Relaxed structures: I41/a ZrGeO4(112) on Fm-3m SnTe(110)

2 cells of ZrGeO4(112) on 3 of SnTe(110), with [11-1] along [001]; the film is strained by +0.6% and −2.4% in the plane and +1.0% along its normal. The learned potential PET-MAD placed the film on the substrate, for up to three pairs of terminations. DFT then relaxed up to 6 Å on each side of the interface, with the rest of the substrate held and the rest of the film rigid, and the same atoms of each slab alone.

The interface (28 Ge, 112 O, 30 Sn, 30 Te and 28 Zr atoms), relaxed in r2SCAN+rVV10:
228
Lattice="0 6.3372 0 -13.4432 0 0 0 0 56" pbc="T T F"
Te -11.206 6.263 7.041
Te -6.725 6.263 7.041
Te -2.244 6.263 7.041
Sn -11.203 3.332 7.137
Sn -6.722 3.332 7.137
Sn -2.241 3.332 7.137
Te -8.965 3.12 9.149
Te -4.484 3.12 9.149
Te -0.003 3.12 9.149
Sn -13.441 6.334 9.074
Sn -8.96 6.334 9.074
Sn -4.479 6.334 9.074
Te -11.203 0 11.526
Te -6.722 0 11.526
Te -2.24 0 11.526
Sn -11.203 3.169 11.526
Sn -6.722 3.169 11.526
Sn -2.24 3.169 11.526
Sn -8.962 0 13.767
Sn -4.481 0 13.767
Sn 0 0 13.767
Te -8.962 3.169 13.767
Te -4.481 3.169 13.767
Te 0 3.169 13.767
Te -11.203 0 16.007
Te -6.722 0 16.007
Te -2.24 0 16.007
Sn -11.203 3.169 16.007
Sn -6.722 3.169 16.007
Sn -2.24 3.169 16.007
Sn -8.962 0 18.248
Sn -4.481 0 18.248
Sn 0 0 18.248
Te -8.962 3.169 18.248
Te -4.481 3.169 18.248
Te 0 3.169 18.248
Te -11.203 0 20.488
Te -6.722 0 20.488
Te -2.24 0 20.488
Sn -11.203 3.169 20.488
Sn -6.722 3.169 20.488
Sn -2.24 3.169 20.488
Te -4.49 3.138 22.625
Te -8.903 3.095 22.707
Sn -9.024 6.309 22.729
Te -0.062 3.174 22.755
Sn -0.057 0.024 22.893
Sn -4.372 6.325 22.865
Te -11.136 0.012 24.77
Te -6.807 6.141 24.854
Te -2.231 0.005 24.998
Sn -2.115 3.255 25.052
Sn -11.25 3.371 25.061
Sn -6.818 2.889 25.17
Te -0.04 3.755 27.06
Te -8.945 2.945 27.237
Sn -5.054 5.826 27.469
Sn -8.757 6.319 27.477
Te -4.644 2.461 27.553
Sn -12.574 1.083 27.776
O -6.909 6.201 28.598
O -0.569 0.754 29.305
O -9.546 0.644 29.551
O -4.764 4.963 29.574
O -11.56 5.051 29.614
O -3.228 0.807 29.774
O -1.885 4.517 30.042
O -8.621 4.48 30.13
Ge -4.909 2.064 30.172
Ge -11.787 2.17 30.161
O -6.503 3.065 30.365
Zr -6.666 5.273 30.431
Ge -10.071 5.489 30.415
Ge -3.304 5.498 30.424
Zr -1.667 2.206 30.514
Zr -8.491 2.28 30.495
Zr -13.408 5.422 30.48
O -13.253 3.192 30.577
O -10.346 2.795 31.135
O -3.62 2.856 31.133
O -5.523 0.689 31.166
O -12.15 0.733 31.289
O -8.112 0.441 31.538
O -1.434 0.412 31.625
O -10.373 5.319 32.161
O -3.71 5.313 32.152
O -8.205 2.979 32.522
O -6.449 5.046 32.531
O -1.5 2.966 32.552
O -13.172 5.076 32.554
O -5.299 2.586 33.123
O -12.001 2.609 33.17
Ge -8.447 0.287 33.273
Zr -11.803 0.374 33.308
Zr -5.103 0.362 33.286
Zr -10.136 3.513 33.31
Zr -3.429 3.515 33.294
Ge -1.742 0.309 33.353
Ge -6.755 3.528 33.368
Ge -0.03 3.537 33.358
O -9.894 1.266 33.5
O -3.211 1.264 33.507
O -6.989 0.883 34.066
O -0.266 0.899 34.095
O -8.741 5.1 34.12
O -2.051 5.1 34.135
O -11.495 4.893 34.467
O -4.797 4.888 34.459
O -7.089 3.398 35.081
O -0.367 3.398 35.081
O -9.831 3.171 35.417
O -3.109 3.171 35.417
O -11.615 1.057 35.471
O -4.893 1.057 35.471
O -8.678 0.703 36.027
O -1.956 0.703 36.027
Zr -6.786 1.603 36.226
Zr -0.064 1.603 36.226
Ge -11.822 4.745 36.202
Ge -5.1 4.745 36.202
Zr -8.464 4.785 36.229
Zr -1.743 4.785 36.229
Ge -10.148 1.643 36.254
Ge -3.427 1.643 36.254
O -13.292 5.682 36.428
O -6.571 5.682 36.428
O -12.142 3.217 37.038
O -5.42 3.217 37.038
O -10.355 5.328 36.985
O -3.633 5.328 36.985
O -8.163 2.987 37.373
O -1.441 2.987 37.373
O -10.45 1.506 37.993
O -3.728 1.506 37.993
O -13.192 1.279 38.33
O -6.47 1.279 38.33
O -8.254 5.502 38.384
O -1.533 5.502 38.384
O -12.039 5.148 38.94
O -5.317 5.148 38.94
Zr -11.825 2.893 39.142
Ge -8.461 2.853 39.114
Zr -5.104 2.893 39.142
Ge -1.739 2.853 39.114
Zr -10.147 6.048 39.139
Zr -3.425 6.048 39.139
Ge -6.787 6.088 39.166
Ge -0.066 6.088 39.166
O -9.931 3.79 39.341
O -3.21 3.79 39.341
O -6.994 3.436 39.897
O -0.273 3.436 39.897
O -8.781 1.325 39.951
O -2.06 1.325 39.951
O -11.523 1.095 40.285
O -4.802 1.095 40.285
O -7.089 5.951 40.906
O -0.367 5.951 40.906
O -9.831 5.724 41.242
O -3.109 5.724 41.242
O -11.615 3.61 41.296
O -4.893 3.61 41.296
O -8.678 3.255 41.852
O -1.956 3.255 41.852
Ge -11.822 0.961 42.027
Ge -5.1 0.961 42.027
Zr -8.464 1 42.054
Zr -1.743 1 42.054
Ge -10.148 4.196 42.079
Zr -6.786 4.156 42.051
Ge -3.427 4.196 42.079
Zr -0.064 4.156 42.051
O -13.292 1.898 42.253
O -6.571 1.898 42.253
O -10.355 1.543 42.81
O -3.633 1.543 42.81
O -12.142 5.77 42.863
O -5.42 5.77 42.863
O -8.163 5.54 43.198
O -1.441 5.54 43.198
O -10.457 4.064 43.816
O -3.735 4.064 43.816
O -8.256 1.717 44.189
O -1.534 1.717 44.189
O -13.197 3.832 44.15
O -6.475 3.832 44.15
O -12.052 1.308 44.756
O -5.331 1.308 44.756
Zr -10.159 2.268 44.921
Zr -3.437 2.268 44.921
Ge -8.528 5.376 44.923
Ge -1.807 5.376 44.923
Ge -6.775 2.288 44.951
Ge -0.054 2.288 44.951
Zr -11.88 5.397 45.005
Zr -5.158 5.397 45.005
O -9.988 6.32 45.153
O -3.266 6.32 45.153
O -8.787 3.866 45.782
O -2.065 3.866 45.782
O -7.11 5.963 45.801
O -0.389 5.963 45.801
O -11.556 3.583 46.156
O -4.835 3.583 46.156
O -7.017 2.182 46.682
O -0.296 2.182 46.682
O -9.671 1.885 46.906
O -2.95 1.885 46.906
O -11.704 5.992 47.101
O -4.982 5.992 47.101
Ge -10.364 0.542 47.771
Zr -6.944 0.452 47.84
Ge -3.642 0.542 47.771
Zr -0.222 0.452 47.84
Ge -11.811 3.413 47.947
Zr -8.479 3.434 47.92
Ge -5.09 3.413 47.947
Zr -1.757 3.434 47.92
O -8.894 5.896 48.022
O -2.172 5.896 48.022
O -13.298 4.354 48.349
O -6.576 4.354 48.349
O -11.771 1.615 48.532
O -5.05 1.615 48.532
O -10.32 3.856 48.711
O -3.599 3.856 48.711
O -7.864 1.838 48.962
O -1.143 1.838 48.962

The strained slab of I41/a ZrGeO4(112) alone (28 Ge, 112 O and 28 Zr atoms), relaxed in r2SCAN+rVV10:
168
Lattice="0 6.3372 0 -13.4432 0 0 0 0 33.6" pbc="T T F"
O -7.397 0.731 6.979
O -0.675 0.731 6.979
O -11.663 5.049 7.237
O -4.941 5.049 7.237
O -10.21 0.953 7.413
O -3.488 0.953 7.412
O -8.682 4.562 7.592
O -1.961 4.562 7.592
O -13.088 3.007 7.917
O -6.366 3.007 7.917
Ge -10.171 5.495 7.997
Zr -6.783 5.482 8.012
Ge -3.45 5.495 7.997
Zr -0.061 5.482 8.012
Zr -8.317 2.122 8.094
Zr -1.595 2.122 8.094
Ge -11.618 2.032 8.163
Ge -4.896 2.032 8.163
O -10.278 2.921 8.833
O -3.557 2.921 8.833
O -12.307 0.691 9.036
O -5.585 0.691 9.036
O -1.524 0.39 9.25
O -8.245 0.39 9.25
O -10.42 5.327 9.787
O -3.699 5.327 9.787
O -8.148 2.946 10.138
O -1.426 2.946 10.138
O -13.202 5.052 10.163
O -6.48 5.052 10.163
O -11.992 2.595 10.782
O -5.27 2.595 10.782
Zr -10.101 3.513 10.931
Zr -3.379 3.513 10.931
Zr -11.818 0.307 11.018
Ge -8.477 0.286 10.985
Zr -5.096 0.307 11.018
Ge -1.756 0.286 10.985
Ge -6.731 3.538 11.014
Ge -0.01 3.538 11.014
O -9.923 1.265 11.18
O -3.201 1.265 11.18
O -7 0.864 11.746
O -0.279 0.864 11.746
O -8.781 5.081 11.79
O -2.059 5.081 11.79
O -11.527 4.846 12.123
O -4.806 4.846 12.123
O -7.097 3.373 12.741
O -0.376 3.373 12.741
O -11.624 1.032 13.131
O -4.902 1.032 13.131
O -9.839 3.146 13.077
O -3.118 3.146 13.077
O -8.686 0.678 13.687
O -1.965 0.678 13.687
Ge -10.157 1.618 13.913
Zr -6.794 1.579 13.886
Ge -3.435 1.618 13.913
Zr -0.073 1.579 13.886
Ge -11.83 4.72 13.861
Ge -5.109 4.72 13.861
Zr -8.473 4.76 13.889
Zr -1.751 4.76 13.889
O -13.301 5.658 14.088
O -6.579 5.658 14.088
O -10.363 5.303 14.645
O -3.642 5.303 14.645
O -12.15 3.192 14.698
O -5.429 3.192 14.698
O -8.171 2.963 15.033
O -1.449 2.963 15.033
O -10.458 1.481 15.653
O -3.737 1.481 15.653
O -13.2 1.254 15.99
O -6.479 1.254 15.99
O -8.263 5.477 16.044
O -1.541 5.477 16.044
O -12.047 5.123 16.6
O -5.325 5.123 16.6
Ge -8.469 2.828 16.774
Ge -1.748 2.828 16.774
Zr -11.834 2.868 16.802
Zr -5.112 2.868 16.802
Zr -10.155 6.024 16.799
Zr -3.433 6.024 16.799
Ge -6.796 6.063 16.826
Ge -0.074 6.063 16.826
O -9.94 3.765 17.001
O -3.218 3.765 17.001
O -8.79 1.3 17.611
O -2.068 1.3 17.611
O -7.003 3.411 17.557
O -0.281 3.411 17.557
O -11.532 1.071 17.945
O -4.81 1.071 17.945
O -7.097 5.926 18.566
O -0.376 5.926 18.566
O -9.839 5.699 18.902
O -3.118 5.699 18.902
O -11.624 3.585 18.956
O -4.902 3.585 18.956
O -8.686 3.231 19.512
O -1.965 3.231 19.512
Ge -11.83 0.936 19.687
Ge -5.109 0.936 19.687
Zr -8.473 0.976 19.714
Zr -1.751 0.976 19.714
Zr -6.794 4.131 19.711
Zr -0.073 4.131 19.711
Ge -10.157 4.171 19.738
Ge -3.435 4.171 19.738
O -13.301 1.873 19.913
O -6.579 1.873 19.913
O -10.363 1.519 20.47
O -3.642 1.519 20.47
O -12.15 5.745 20.523
O -5.429 5.745 20.523
O -8.171 5.516 20.858
O -1.449 5.516 20.858
O -10.465 4.04 21.476
O -3.744 4.04 21.476
O -8.265 1.693 21.848
O -1.543 1.693 21.848
O -13.205 3.808 21.81
O -6.484 3.808 21.81
O -12.061 1.284 22.416
O -5.339 1.284 22.416
Zr -10.167 2.244 22.581
Zr -3.446 2.244 22.581
Ge -6.784 2.263 22.611
Ge -0.062 2.263 22.611
Ge -8.537 5.352 22.583
Ge -1.815 5.352 22.583
Zr -11.888 5.373 22.665
Zr -5.166 5.373 22.665
O -9.996 6.296 22.812
O -3.274 6.296 22.812
O -8.795 3.841 23.442
O -2.074 3.841 23.442
O -7.119 5.939 23.461
O -0.397 5.939 23.461
O -11.565 3.558 23.816
O -4.843 3.558 23.816
O -7.026 2.157 24.342
O -0.304 2.157 24.342
O -9.68 1.861 24.566
O -2.958 1.861 24.566
O -11.712 5.968 24.761
O -4.99 5.968 24.761
Ge -10.372 0.517 25.431
Ge -3.651 0.517 25.431
Zr -6.952 0.427 25.499
Zr -0.231 0.427 25.499
Ge -11.819 3.389 25.607
Zr -8.487 3.409 25.58
Ge -5.098 3.389 25.607
Zr -1.765 3.409 25.58
O -8.902 5.871 25.682
O -2.18 5.871 25.682
O -13.306 4.329 26.009
O -6.584 4.329 26.009
O -11.78 1.59 26.192
O -5.058 1.59 26.192
O -10.329 3.831 26.371
O -3.607 3.831 26.371
O -7.873 1.814 26.621
O -1.151 1.814 26.621
